Relaxed structures from a DFT study of the reaction SiH3* → SiH3(g) (desorption of a radical) at a surface Si atom on otherwise H-covered 4H-SiC(11-20)

They can include metastable forms and reference structures, such as a clean host or a free molecule. Learned potentials proposed many of the starting structures, and made any amorphous part.

A slab (C40H34Si41), relaxed in r2SCAN+rVV10 with the first 32 atoms held:
115
Lattice="10.6518 0 0 0 10.0684 0 0 0 22.5" pbc="T T F"
H 0.185 2.021 6
H 5.511 2.021 6
H 3.736 4.538 6
H 9.062 4.538 6
H 1.59 7.055 6
H 6.916 7.055 6
H 3.365 9.572 6
H 8.691 9.572 6
H 3.172 2.25 6.335
H 8.498 2.25 6.335
H 1.397 4.767 6.335
H 6.723 4.767 6.335
H 3.929 7.284 6.335
H 9.255 7.284 6.335
H 0.379 9.801 6.335
H 5.704 9.801 6.335
Si 2.663 0 7.217
Si 7.989 0 7.217
C 2.663 1.89 7.217
C 7.989 1.89 7.217
Si 0.888 2.517 7.217
Si 6.213 2.517 7.217
C 0.888 4.407 7.217
C 6.213 4.407 7.217
Si 4.438 5.034 7.217
Si 9.764 5.034 7.217
C 4.438 6.924 7.217
C 9.764 6.924 7.217
Si 0.888 7.551 7.217
Si 6.213 7.551 7.217
C 0.888 9.441 7.217
C 6.213 9.441 7.217
Si 5.316 0.004 8.738
Si 10.642 0.004 8.738
C 5.324 1.895 8.742
C 10.651 1.895 8.743
Si 3.555 2.522 8.739
Si 8.88 2.521 8.738
C 8.881 4.402 8.745
Si 1.785 5.038 8.74
Si 7.109 5.038 8.738
C 1.777 6.929 8.742
C 7.102 6.929 8.742
Si 3.546 7.554 8.739
Si 8.872 7.555 8.738
C 3.546 9.436 8.744
C 8.872 9.436 8.744
C 3.556 4.402 8.751
Si 2.658 0.003 10.277
Si 7.982 0.003 10.277
C 2.664 1.897 10.274
C 7.988 1.895 10.273
Si 0.891 2.52 10.278
Si 6.215 2.519 10.277
C 0.895 4.406 10.276
C 6.217 4.406 10.273
Si 4.443 5.037 10.29
Si 9.771 5.037 10.277
C 4.437 6.928 10.274
C 9.764 6.93 10.273
Si 0.886 7.554 10.277
Si 6.21 7.554 10.276
C 0.883 9.441 10.272
C 6.208 9.44 10.273
Si 5.318 0.003 11.81
Si 10.642 0.004 11.807
C 5.322 1.892 11.813
C 10.648 1.893 11.812
Si 3.553 2.521 11.812
Si 8.881 2.524 11.807
C 3.551 4.404 11.843
C 8.879 4.405 11.811
Si 1.78 5.038 11.816
Si 7.111 5.039 11.804
C 1.778 6.926 11.814
C 7.105 6.927 11.81
Si 3.546 7.558 11.806
Si 8.872 7.558 11.807
C 3.548 9.438 11.813
C 8.873 9.44 11.814
Si 2.651 0.008 13.334
Si 7.984 0.017 13.338
C 2.639 1.877 13.31
C 7.973 1.889 13.317
Si 0.89 2.521 13.336
Si 6.223 2.528 13.329
C 0.856 4.385 13.315
C 6.202 4.39 13.306
Si 9.763 5.049 13.337
C 4.46 6.935 13.316
C 9.778 6.921 13.316
Si 0.878 7.56 13.332
Si 6.214 7.562 13.332
C 0.906 9.421 13.308
C 6.24 9.425 13.312
Si 4.45 5.054 13.376
H 3.15 2.23 14.21
H 8.479 2.262 14.215
H 1.351 4.745 14.227
H 6.727 4.727 14.21
H 3.956 7.335 14.205
H 9.273 7.293 14.214
H 0.395 9.768 14.216
H 5.725 9.768 14.22
H 0.202 2.052 14.576
H 5.529 2.067 14.571
H 9.074 4.586 14.576
H 1.565 7.099 14.572
H 6.901 7.089 14.571
H 3.335 9.614 14.577
H 8.671 9.621 14.578
Si 3.758 4.644 15.599
H 3.429 3.255 16.016
H 2.618 5.512 16.001
H 4.945 5.08 16.39
